Relaxed structures from a DFT study of Mo(NH)I4 adsorbed on Mo/N-terminated β-Mo2N(001)

They can include metastable forms and reference structures, such as a clean host or a free molecule. Learned potentials proposed many of the starting structures, and made any amorphous part.

A slab (HI4Mo73N37), relaxed in rev-vdW-DF2 with the first 72 atoms held:
115
Lattice="12.0037 0 0 -3.0009 9.0027 0 0 0 27.5" pbc="T T F"
Mo 1.511 1.5 6
Mo 7.512 1.5 6
Mo -1.49 4.501 6
Mo 4.511 4.501 6
Mo 1.51 7.502 6
Mo 7.512 7.502 6
N 0.01 0 6.094
N 6.012 0 6.094
N 3.011 3.001 6.094
N 9.013 3.001 6.094
N 0.01 6.002 6.094
N 6.012 6.002 6.094
Mo 4.511 1.5 6.189
Mo 10.513 1.5 6.189
Mo 1.511 4.501 6.189
Mo 7.512 4.501 6.189
Mo -1.49 7.502 6.189
Mo 4.511 7.502 6.189
Mo 3.011 0 7.997
Mo 9.013 0 7.997
Mo 0.01 3.001 7.997
Mo 6.012 3.001 7.997
Mo 3.011 6.002 7.997
Mo 9.013 6.002 7.997
N 1.511 1.5 8.091
N 7.512 1.5 8.091
N -1.49 4.501 8.091
N 4.511 4.501 8.091
N 1.51 7.502 8.091
N 7.512 7.502 8.091
Mo 0.01 0 8.185
Mo 6.012 0 8.185
Mo 3.011 3.001 8.185
Mo 9.013 3.001 8.185
Mo 0.01 6.002 8.185
Mo 6.012 6.002 8.185
Mo 4.511 1.5 9.993
Mo 10.513 1.5 9.993
Mo 1.511 4.501 9.993
Mo 7.512 4.501 9.993
Mo -1.49 7.502 9.993
Mo 4.511 7.502 9.993
N 3.011 0 10.088
N 9.013 0 10.088
N 0.01 3.001 10.088
N 6.012 3.001 10.088
N 3.011 6.002 10.088
N 9.013 6.002 10.088
Mo 1.511 1.5 10.182
Mo 7.512 1.5 10.182
Mo -1.49 4.501 10.182
Mo 4.511 4.501 10.182
Mo 1.51 7.502 10.182
Mo 7.512 7.502 10.182
Mo 0.01 0 11.99
Mo 6.012 0 11.99
Mo 3.011 3.001 11.99
Mo 9.013 3.001 11.99
Mo 0.01 6.002 11.99
Mo 6.012 6.002 11.99
N 4.511 1.5 12.084
N 10.513 1.5 12.084
N 1.511 4.501 12.084
N 7.512 4.501 12.084
N -1.49 7.502 12.084
N 4.511 7.502 12.084
Mo 3.011 0 12.178
Mo 9.013 0 12.178
Mo 0.01 3.001 12.178
Mo 6.012 3.001 12.178
Mo 3.011 6.002 12.178
Mo 9.013 6.002 12.178
Mo 1.492 7.495 13.861
Mo 1.456 1.542 14.015
N -2.998 8.996 14.027
N 3.007 2.972 14.078
N 8.998 2.98 14.059
Mo 10.484 4.506 14.116
N 0.023 5.985 14.099
N 6.018 5.966 14.062
N 3.007 8.98 14.099
Mo 7.473 1.504 14.195
Mo 4.524 4.437 14.186
Mo 1.486 4.454 14.239
Mo -1.483 7.452 14.241
Mo 7.554 7.495 14.162
Mo 4.555 1.533 14.272
Mo 10.519 1.472 14.255
Mo 7.524 4.503 14.263
Mo 4.543 7.511 14.254
N 1.53 7.52 15.851
Mo 9.042 0.01 15.974
Mo 0.046 2.994 15.963
Mo 9.039 2.954 16.043
Mo 6.035 6.022 16.043
Mo 9.078 6.037 16.018
Mo 3.098 6.149 16.002
Mo 0.003 8.997 15.989
Mo 6.124 0.024 16.141
N 1.519 1.517 16.118
Mo 5.999 2.978 16.055
Mo 3.103 3.083 16.138
Mo -2.928 8.888 16.067
Mo 0.045 5.851 16.179
N 10.466 4.465 16.262
N 4.583 4.576 16.312
N 7.488 7.513 16.303
N 7.582 1.52 16.377
N 3.169 7.506 17.639
Mo 1.113 7.626 17.856
I 1.082 4.115 18.324
I 4.68 2.22 18.45
H 3.807 7.457 18.441
I -1.855 7.565 18.356
I 1.285 7.644 20.574

A slab (HI4Mo73N37), relaxed in rev-vdW-DF2 with the first 72 atoms held:
115
Lattice="12.0037 0 0 -3.0009 9.0027 0 0 0 27.5" pbc="T T F"
Mo 1.511 1.5 6
Mo 7.512 1.5 6
Mo -1.49 4.501 6
Mo 4.511 4.501 6
Mo 1.51 7.502 6
Mo 7.512 7.502 6
N 0.01 0 6.094
N 6.012 0 6.094
N 3.011 3.001 6.094
N 9.013 3.001 6.094
N 0.01 6.002 6.094
N 6.012 6.002 6.094
Mo 4.511 1.5 6.189
Mo 10.513 1.5 6.189
Mo 1.511 4.501 6.189
Mo 7.512 4.501 6.189
Mo -1.49 7.502 6.189
Mo 4.511 7.502 6.189
Mo 3.011 0 7.997
Mo 9.013 0 7.997
Mo 0.01 3.001 7.997
Mo 6.012 3.001 7.997
Mo 3.011 6.002 7.997
Mo 9.013 6.002 7.997
N 1.511 1.5 8.091
N 7.512 1.5 8.091
N -1.49 4.501 8.091
N 4.511 4.501 8.091
N 1.51 7.502 8.091
N 7.512 7.502 8.091
Mo 0.01 0 8.185
Mo 6.012 0 8.185
Mo 3.011 3.001 8.185
Mo 9.013 3.001 8.185
Mo 0.01 6.002 8.185
Mo 6.012 6.002 8.185
Mo 4.511 1.5 9.993
Mo 10.513 1.5 9.993
Mo 1.511 4.501 9.993
Mo 7.512 4.501 9.993
Mo -1.49 7.502 9.993
Mo 4.511 7.502 9.993
N 3.011 0 10.088
N 9.013 0 10.088
N 0.01 3.001 10.088
N 6.012 3.001 10.088
N 3.011 6.002 10.088
N 9.013 6.002 10.088
Mo 1.511 1.5 10.182
Mo 7.512 1.5 10.182
Mo -1.49 4.501 10.182
Mo 4.511 4.501 10.182
Mo 1.51 7.502 10.182
Mo 7.512 7.502 10.182
Mo 0.01 0 11.99
Mo 6.012 0 11.99
Mo 3.011 3.001 11.99
Mo 9.013 3.001 11.99
Mo 0.01 6.002 11.99
Mo 6.012 6.002 11.99
N 4.511 1.5 12.084
N 10.513 1.5 12.084
N 1.511 4.501 12.084
N 7.512 4.501 12.084
N -1.49 7.502 12.084
N 4.511 7.502 12.084
Mo 3.011 0 12.178
Mo 9.013 0 12.178
Mo 0.01 3.001 12.178
Mo 6.012 3.001 12.178
Mo 3.011 6.002 12.178
Mo 9.013 6.002 12.178
N 3.026 3.002 14.031
N 9.009 3.007 14.034
N 0.008 6.002 14.025
N 0.017 0.013 14.071
Mo 1.497 1.54 14.055
Mo 10.465 4.55 14.058
N 6.02 6.012 14.077
N 3.025 8.988 14.061
Mo 7.547 1.489 14.16
Mo 10.505 1.46 14.241
Mo 4.473 4.51 14.183
Mo 1.528 7.461 14.163
Mo 7.518 7.536 14.207
Mo 4.53 1.512 14.264
Mo 1.532 4.484 14.252
Mo 7.54 4.513 14.267
Mo -1.506 7.473 14.253
Mo 4.504 7.483 14.269
Mo -0.008 8.946 15.941
Mo 6.004 0.012 16.044
Mo 9.047 0.039 16.032
Mo 0.013 3.016 15.986
Mo 6.039 3.002 15.958
Mo 2.972 5.941 16.04
Mo 9.003 5.976 15.993
N 1.518 1.439 16.123
Mo 9.049 2.906 16.073
Mo 0.083 5.968 16.07
Mo 6.02 5.965 16.063
Mo 8.966 8.885 16.114
Mo 3.146 3.011 16.176
N 10.478 4.529 16.181
N 7.468 1.495 16.301
N 4.57 4.516 16.348
N 1.545 7.511 16.278
N 7.446 7.428 16.363
Mo 1.217 2.177 18.127
N 3.143 2.456 18.066
I 10.141 1.554 18.341
I -1.442 8.249 18.404
I 1.205 5.066 18.479
H 3.805 2.317 18.838
I 1.013 2.237 20.878

A slab (HI4Mo73N37), relaxed in rev-vdW-DF2 with the first 72 atoms held:
115
Lattice="12.0037 0 0 -3.0009 9.0027 0 0 0 27.5" pbc="T T F"
Mo 1.511 1.5 6
Mo 7.512 1.5 6
Mo -1.49 4.501 6
Mo 4.511 4.501 6
Mo 1.51 7.502 6
Mo 7.512 7.502 6
N 0.01 0 6.094
N 6.012 0 6.094
N 3.011 3.001 6.094
N 9.013 3.001 6.094
N 0.01 6.002 6.094
N 6.012 6.002 6.094
Mo 4.511 1.5 6.189
Mo 10.513 1.5 6.189
Mo 1.511 4.501 6.189
Mo 7.512 4.501 6.189
Mo -1.49 7.502 6.189
Mo 4.511 7.502 6.189
Mo 3.011 0 7.997
Mo 9.013 0 7.997
Mo 0.01 3.001 7.997
Mo 6.012 3.001 7.997
Mo 3.011 6.002 7.997
Mo 9.013 6.002 7.997
N 1.511 1.5 8.091
N 7.512 1.5 8.091
N -1.49 4.501 8.091
N 4.511 4.501 8.091
N 1.51 7.502 8.091
N 7.512 7.502 8.091
Mo 0.01 0 8.185
Mo 6.012 0 8.185
Mo 3.011 3.001 8.185
Mo 9.013 3.001 8.185
Mo 0.01 6.002 8.185
Mo 6.012 6.002 8.185
Mo 4.511 1.5 9.993
Mo 10.513 1.5 9.993
Mo 1.511 4.501 9.993
Mo 7.512 4.501 9.993
Mo -1.49 7.502 9.993
Mo 4.511 7.502 9.993
N 3.011 0 10.088
N 9.013 0 10.088
N 0.01 3.001 10.088
N 6.012 3.001 10.088
N 3.011 6.002 10.088
N 9.013 6.002 10.088
Mo 1.511 1.5 10.182
Mo 7.512 1.5 10.182
Mo -1.49 4.501 10.182
Mo 4.511 4.501 10.182
Mo 1.51 7.502 10.182
Mo 7.512 7.502 10.182
Mo 0.01 0 11.99
Mo 6.012 0 11.99
Mo 3.011 3.001 11.99
Mo 9.013 3.001 11.99
Mo 0.01 6.002 11.99
Mo 6.012 6.002 11.99
N 4.511 1.5 12.084
N 10.513 1.5 12.084
N 1.511 4.501 12.084
N 7.512 4.501 12.084
N -1.49 7.502 12.084
N 4.511 7.502 12.084
Mo 3.011 0 12.178
Mo 9.013 0 12.178
Mo 0.01 3.001 12.178
Mo 6.012 3.001 12.178
Mo 3.011 6.002 12.178
Mo 9.013 6.002 12.178
Mo 4.503 4.498 14.028
N 0.006 6.006 14.046
N 6.003 5.975 14.048
Mo 1.479 1.48 14.113
N 3.003 2.982 14.051
N 9.017 2.995 14.055
Mo 1.487 7.513 14.134
N 3.023 8.999 14.053
N 8.98 8.978 14.059
Mo 4.456 1.468 14.238
Mo 7.526 1.466 14.165
Mo -1.47 4.504 14.157
Mo 7.467 7.489 14.171
Mo 10.482 1.474 14.258
Mo 1.524 4.48 14.258
Mo 7.532 4.525 14.26
Mo -1.495 7.476 14.261
Mo 4.511 7.52 14.272
Mo 3.047 0.041 15.994
Mo 9.044 0.032 16
Mo 0.057 3.05 16.002
Mo 9.016 3.006 16.041
Mo 9.035 6.022 15.973
Mo 3.057 6.06 15.969
Mo -2.987 8.988 16.044
Mo 5.936 0.1 16.09
Mo 2.986 2.883 16.114
Mo 6.097 3.04 16.068
N 4.554 4.558 16.113
Mo 0.063 5.888 16.089
Mo 6.072 6.113 16.081
N 1.484 7.501 16.222
N 1.458 1.471 16.269
N 7.573 1.465 16.322
N 10.459 4.506 16.297
N 7.573 7.543 16.362
N 6.134 3.511 17.989
Mo 4.237 3.847 18.157
I 4.152 0.932 18.43
I 1.045 4.348 18.385
I 4.493 6.728 18.445
H 6.84 3.492 18.734
I 4.098 3.716 20.892
